Relaxed structures from a DFT study of SiF2CH3 adsorbed on Si-terminated tetragonal WSi2(112)

They can include metastable forms and reference structures, such as a clean host or a free molecule. Learned potentials proposed many of the starting structures, and made any amorphous part.

A slab (CF2H3Si61W24), relaxed in rev-vdW-DF2 with the first 48 atoms held:
91
Lattice="12.8777 0 0 -3.2607 9.6582 0 0 0 25" pbc="T T F"
Si 3.079 3.092 6
Si 9.518 3.092 6
Si -0.154 6.311 6
Si 6.285 6.311 6
Si 3.051 9.531 6
Si 9.49 9.531 6
Si 5.51 2.3 6.67
Si 11.949 2.3 6.67
Si 2.276 5.519 6.67
Si 8.715 5.519 6.67
Si -0.957 8.739 6.67
Si 5.482 8.739 6.67
W 1.479 1.485 7.322
W 7.918 1.485 7.322
W 4.685 4.705 7.322
W 11.124 4.705 7.322
W 1.451 7.924 7.322
W 7.89 7.924 7.322
Si 3.887 0.671 7.973
Si 10.326 0.671 7.973
Si 0.654 3.89 7.973
Si 7.093 3.89 7.973
Si 3.86 7.109 7.973
Si 10.299 7.109 7.973
Si 3.085 3.098 8.643
Si 9.524 3.098 8.643
Si -0.148 6.317 8.643
Si 6.29 6.317 8.643
Si 3.057 9.537 8.643
Si 9.496 9.537 8.643
W 5.493 2.283 9.294
W 11.932 2.283 9.294
W 2.26 5.503 9.294
W 8.699 5.503 9.294
W -0.973 8.722 9.294
W 5.465 8.722 9.294
Si 1.462 1.468 9.946
Si 7.901 1.468 9.946
Si 4.668 4.688 9.946
Si 11.107 4.688 9.946
Si 1.435 7.907 9.946
Si 7.874 7.907 9.946
Si 3.893 0.676 10.616
Si 10.332 0.676 10.616
Si 0.66 3.896 10.616
Si 7.099 3.896 10.616
Si 3.866 7.115 10.616
Si 10.304 7.115 10.616
W 3.085 3.087 11.263
W 9.517 3.09 11.275
W -0.16 6.314 11.268
W 6.285 6.309 11.271
W 3.047 9.528 11.271
W 9.491 9.531 11.275
Si 5.501 2.3 11.879
Si 11.946 2.298 11.879
Si 2.278 5.518 11.874
Si 8.711 5.518 11.877
Si -0.965 8.738 11.877
Si 5.473 8.736 11.877
Si 1.461 1.47 12.773
Si 7.901 1.454 12.762
Si 4.669 4.673 12.766
Si 11.117 4.67 12.77
Si 1.435 7.891 12.754
Si 7.876 7.891 12.76
W 3.911 0.7 13.179
W 10.348 0.697 13.172
W 0.684 3.917 13.157
W 7.125 3.921 13.179
W 3.888 7.14 13.184
W 10.328 7.143 13.187
Si 9.537 3.034 13.893
Si 3.08 3.051 13.884
Si -0.149 6.255 13.887
Si 6.291 6.266 13.887
Si 3.055 9.486 13.888
Si 9.475 9.503 13.882
Si 5.707 2.212 14.379
Si 2.417 5.449 14.364
Si 8.923 5.423 14.374
Si -0.762 8.65 14.375
Si 5.692 8.651 14.371
Si -0.729 2.204 14.482
Si 12.107 2.185 16.834
F 0.733 2.464 17.348
F 11.234 3.446 17.338
H 10.434 0.45 17.361
H 8.822 9.434 17.378
C 11.473 0.648 17.659
H 11.513 0.765 18.753

A slab (CF2H3Si61W24), relaxed in rev-vdW-DF2 with the first 48 atoms held:
91
Lattice="12.8777 0 0 -3.2607 9.6582 0 0 0 25" pbc="T T F"
Si 3.079 3.092 6
Si 9.518 3.092 6
Si -0.154 6.311 6
Si 6.285 6.311 6
Si 3.051 9.531 6
Si 9.49 9.531 6
Si 5.51 2.3 6.67
Si 11.949 2.3 6.67
Si 2.276 5.519 6.67
Si 8.715 5.519 6.67
Si -0.957 8.739 6.67
Si 5.482 8.739 6.67
W 1.479 1.485 7.322
W 7.918 1.485 7.322
W 4.685 4.705 7.322
W 11.124 4.705 7.322
W 1.451 7.924 7.322
W 7.89 7.924 7.322
Si 3.887 0.671 7.973
Si 10.326 0.671 7.973
Si 0.654 3.89 7.973
Si 7.093 3.89 7.973
Si 3.86 7.109 7.973
Si 10.299 7.109 7.973
Si 3.085 3.098 8.643
Si 9.524 3.098 8.643
Si -0.148 6.317 8.643
Si 6.29 6.317 8.643
Si 3.057 9.537 8.643
Si 9.496 9.537 8.643
W 5.493 2.283 9.294
W 11.932 2.283 9.294
W 2.26 5.503 9.294
W 8.699 5.503 9.294
W -0.973 8.722 9.294
W 5.465 8.722 9.294
Si 1.462 1.468 9.946
Si 7.901 1.468 9.946
Si 4.668 4.688 9.946
Si 11.107 4.688 9.946
Si 1.435 7.907 9.946
Si 7.874 7.907 9.946
Si 3.893 0.676 10.616
Si 10.332 0.676 10.616
Si 0.66 3.896 10.616
Si 7.099 3.896 10.616
Si 3.866 7.115 10.616
Si 10.304 7.115 10.616
W 3.075 3.09 11.272
W 9.518 3.092 11.274
W -0.148 6.306 11.263
W 6.284 6.31 11.275
W 3.051 9.529 11.271
W 9.485 9.534 11.268
Si 5.5 2.298 11.877
Si 11.94 2.299 11.877
Si 2.268 5.519 11.879
Si 8.713 5.517 11.88
Si -0.956 8.738 11.874
Si 5.478 8.737 11.877
Si 1.462 1.453 12.754
Si 7.904 1.452 12.759
Si 4.669 4.673 12.762
Si 11.106 4.689 12.773
Si 1.436 7.892 12.766
Si 7.884 7.89 12.769
W 3.915 0.702 13.184
W 10.356 0.705 13.187
W 0.678 3.92 13.179
W 7.115 3.917 13.172
W 3.892 7.141 13.179
W 10.329 7.136 13.157
Si 3.082 3.047 13.888
Si 9.503 3.063 13.881
Si -0.153 6.27 13.884
Si 6.304 6.253 13.893
Si 3.058 9.485 13.887
Si 9.496 9.474 13.887
Si -0.733 2.21 14.375
Si 5.722 2.21 14.371
Si 2.477 5.43 14.379
Si 5.693 8.64 14.373
Si -0.815 8.668 14.363
Si 8.918 5.421 14.483
Si 8.878 5.382 16.835
H 7.293 3.56 17.346
H 8.974 2.968 17.352
F 10.366 5.729 17.354
F 7.943 6.592 17.352
C 8.322 3.806 17.644
H 8.359 3.913 18.738

A slab (CF2H3Si61W24), relaxed in rev-vdW-DF2 with the first 48 atoms held:
91
Lattice="12.8777 0 0 -3.2607 9.6582 0 0 0 25" pbc="T T F"
Si 3.079 3.092 6
Si 9.518 3.092 6
Si -0.154 6.311 6
Si 6.285 6.311 6
Si 3.051 9.531 6
Si 9.49 9.531 6
Si 5.51 2.3 6.67
Si 11.949 2.3 6.67
Si 2.276 5.519 6.67
Si 8.715 5.519 6.67
Si -0.957 8.739 6.67
Si 5.482 8.739 6.67
W 1.479 1.485 7.322
W 7.918 1.485 7.322
W 4.685 4.705 7.322
W 11.124 4.705 7.322
W 1.451 7.924 7.322
W 7.89 7.924 7.322
Si 3.887 0.671 7.973
Si 10.326 0.671 7.973
Si 0.654 3.89 7.973
Si 7.093 3.89 7.973
Si 3.86 7.109 7.973
Si 10.299 7.109 7.973
Si 3.085 3.098 8.643
Si 9.524 3.098 8.643
Si -0.148 6.317 8.643
Si 6.29 6.317 8.643
Si 3.057 9.537 8.643
Si 9.496 9.537 8.643
W 5.493 2.283 9.294
W 11.932 2.283 9.294
W 2.26 5.503 9.294
W 8.699 5.503 9.294
W -0.973 8.722 9.294
W 5.465 8.722 9.294
Si 1.462 1.468 9.946
Si 7.901 1.468 9.946
Si 4.668 4.688 9.946
Si 11.107 4.688 9.946
Si 1.435 7.907 9.946
Si 7.874 7.907 9.946
Si 3.893 0.676 10.616
Si 10.332 0.676 10.616
Si 0.66 3.896 10.616
Si 7.099 3.896 10.616
Si 3.866 7.115 10.616
Si 10.304 7.115 10.616
W 3.078 3.09 11.275
W 9.524 3.087 11.263
W -0.154 6.309 11.271
W 6.279 6.314 11.268
W 3.052 9.531 11.276
W 9.486 9.529 11.271
Si 5.507 2.298 11.879
Si 11.94 2.3 11.879
Si 2.272 5.518 11.877
Si 8.717 5.518 11.874
Si -0.966 8.736 11.877
Si 5.474 8.738 11.877
Si 1.462 1.454 12.762
Si 7.9 1.47 12.774
Si 4.678 4.671 12.77
Si 11.108 4.673 12.766
Si 1.437 7.892 12.76
Si 7.873 7.891 12.754
W 3.908 0.698 13.171
W 10.35 0.7 13.179
W 0.686 3.921 13.179
W 7.123 3.917 13.156
W 3.889 7.144 13.187
W 10.326 7.14 13.184
Si 3.098 3.035 13.892
Si 9.519 3.051 13.884
Si -0.148 6.266 13.887
Si 6.29 6.255 13.888
Si 3.036 9.504 13.885
Si 9.493 9.486 13.888
Si -0.73 2.211 14.379
Si 2.482 5.425 14.374
Si 8.855 5.45 14.364
Si -0.747 8.651 14.37
Si 5.677 8.65 14.374
Si 5.706 2.207 14.481
Si 5.62 2.241 16.831
F 4.92 3.623 17.286
H 3.701 0.791 17.379
F 7.137 2.323 17.374
H 1.965 9.53 17.41
C 4.759 0.832 17.677
H 4.815 0.958 18.768

A slab (CF2H3Si61W24), relaxed in rev-vdW-DF2 with the first 48 atoms held:
91
Lattice="12.8777 0 0 -3.2607 9.6582 0 0 0 25" pbc="T T F"
Si 3.079 3.092 6
Si 9.518 3.092 6
Si -0.154 6.311 6
Si 6.285 6.311 6
Si 3.051 9.531 6
Si 9.49 9.531 6
Si 5.51 2.3 6.67
Si 11.949 2.3 6.67
Si 2.276 5.519 6.67
Si 8.715 5.519 6.67
Si -0.957 8.739 6.67
Si 5.482 8.739 6.67
W 1.479 1.485 7.322
W 7.918 1.485 7.322
W 4.685 4.705 7.322
W 11.124 4.705 7.322
W 1.451 7.924 7.322
W 7.89 7.924 7.322
Si 3.887 0.671 7.973
Si 10.326 0.671 7.973
Si 0.654 3.89 7.973
Si 7.093 3.89 7.973
Si 3.86 7.109 7.973
Si 10.299 7.109 7.973
Si 3.085 3.098 8.643
Si 9.524 3.098 8.643
Si -0.148 6.317 8.643
Si 6.29 6.317 8.643
Si 3.057 9.537 8.643
Si 9.496 9.537 8.643
W 5.493 2.283 9.294
W 11.932 2.283 9.294
W 2.26 5.503 9.294
W 8.699 5.503 9.294
W -0.973 8.722 9.294
W 5.465 8.722 9.294
Si 1.462 1.468 9.946
Si 7.901 1.468 9.946
Si 4.668 4.688 9.946
Si 11.107 4.688 9.946
Si 1.435 7.907 9.946
Si 7.874 7.907 9.946
Si 3.893 0.676 10.616
Si 10.332 0.676 10.616
Si 0.66 3.896 10.616
Si 7.099 3.896 10.616
Si 3.866 7.115 10.616
Si 10.304 7.115 10.616
W 3.085 3.087 11.263
W 9.517 3.09 11.275
W -0.16 6.315 11.268
W 6.285 6.309 11.271
W 3.047 9.528 11.272
W 9.491 9.531 11.275
Si 5.501 2.3 11.879
Si 11.946 2.298 11.88
Si 2.278 5.518 11.874
Si 8.711 5.518 11.877
Si -0.965 8.738 11.877
Si 5.473 8.736 11.877
Si 1.461 1.47 12.773
Si 7.901 1.454 12.762
Si 4.669 4.673 12.766
Si 11.117 4.671 12.77
Si 1.435 7.891 12.754
Si 7.876 7.892 12.76
W 3.911 0.7 13.179
W 10.347 0.697 13.171
W 0.684 3.917 13.156
W 7.125 3.921 13.179
W 3.888 7.14 13.184
W 10.328 7.144 13.186
Si 9.537 3.034 13.892
Si 3.08 3.051 13.884
Si -0.149 6.256 13.887
Si 6.291 6.266 13.887
Si 3.054 9.486 13.888
Si 9.475 9.504 13.884
Si 5.709 2.211 14.379
Si 2.417 5.449 14.363
Si 8.922 5.424 14.374
Si -0.762 8.65 14.374
Si 5.692 8.651 14.37
Si -0.731 2.205 14.482
Si 12.077 2.22 16.832
F 11.303 3.556 17.305
H 10.254 0.647 17.374
F 0.714 2.383 17.365
H 8.575 9.486 17.404
C 11.307 0.755 17.673
H 11.354 0.882 18.765

A slab (CF2H3Si61W24), relaxed in rev-vdW-DF2 with the first 48 atoms held:
91
Lattice="12.8777 0 0 -3.2607 9.6582 0 0 0 25" pbc="T T F"
Si 3.079 3.092 6
Si 9.518 3.092 6
Si -0.154 6.311 6
Si 6.285 6.311 6
Si 3.051 9.531 6
Si 9.49 9.531 6
Si 5.51 2.3 6.67
Si 11.949 2.3 6.67
Si 2.276 5.519 6.67
Si 8.715 5.519 6.67
Si -0.957 8.739 6.67
Si 5.482 8.739 6.67
W 1.479 1.485 7.322
W 7.918 1.485 7.322
W 4.685 4.705 7.322
W 11.124 4.705 7.322
W 1.451 7.924 7.322
W 7.89 7.924 7.322
Si 3.887 0.671 7.973
Si 10.326 0.671 7.973
Si 0.654 3.89 7.973
Si 7.093 3.89 7.973
Si 3.86 7.109 7.973
Si 10.299 7.109 7.973
Si 3.085 3.098 8.643
Si 9.524 3.098 8.643
Si -0.148 6.317 8.643
Si 6.29 6.317 8.643
Si 3.057 9.537 8.643
Si 9.496 9.537 8.643
W 5.493 2.283 9.294
W 11.932 2.283 9.294
W 2.26 5.503 9.294
W 8.699 5.503 9.294
W -0.973 8.722 9.294
W 5.465 8.722 9.294
Si 1.462 1.468 9.946
Si 7.901 1.468 9.946
Si 4.668 4.688 9.946
Si 11.107 4.688 9.946
Si 1.435 7.907 9.946
Si 7.874 7.907 9.946
Si 3.893 0.676 10.616
Si 10.332 0.676 10.616
Si 0.66 3.896 10.616
Si 7.099 3.896 10.616
Si 3.866 7.115 10.616
Si 10.304 7.115 10.616
W 3.08 3.092 11.275
W 9.514 3.09 11.272
W -0.155 6.31 11.274
W 6.291 6.306 11.263
W 3.046 9.534 11.268
W 9.49 9.528 11.271
Si 5.502 2.299 11.877
Si 11.939 2.298 11.877
Si 2.273 5.519 11.88
Si 8.706 5.519 11.879
Si -0.96 8.736 11.877
Si 5.483 8.738 11.874
Si 1.465 1.453 12.759
Si 7.901 1.453 12.755
Si 4.666 4.688 12.773
Si 11.107 4.673 12.763
Si 1.444 7.89 12.774
Si 7.875 7.892 12.765
W 3.916 0.704 13.187
W 10.355 0.702 13.184
W 0.675 3.917 13.171
W 7.117 3.92 13.179
W 3.89 7.136 13.157
W 10.33 7.14 13.178
Si 9.521 3.048 13.888
Si 3.064 3.061 13.886
Si -0.135 6.257 13.888
Si 6.286 6.269 13.883
Si 3.058 9.477 13.886
Si 9.496 9.488 13.886
Si -0.72 2.218 14.372
Si 5.698 2.216 14.375
Si 8.912 5.432 14.38
Si -0.77 8.657 14.375
Si 5.626 8.666 14.364
Si 2.479 5.413 14.479
Si 2.413 5.544 16.827
H 1.642 7.879 17.059
F 3.931 5.741 17.339
H 0.303 6.73 17.321
F 1.924 4.143 17.457
C 1.369 6.916 17.518
H 1.516 6.993 18.606
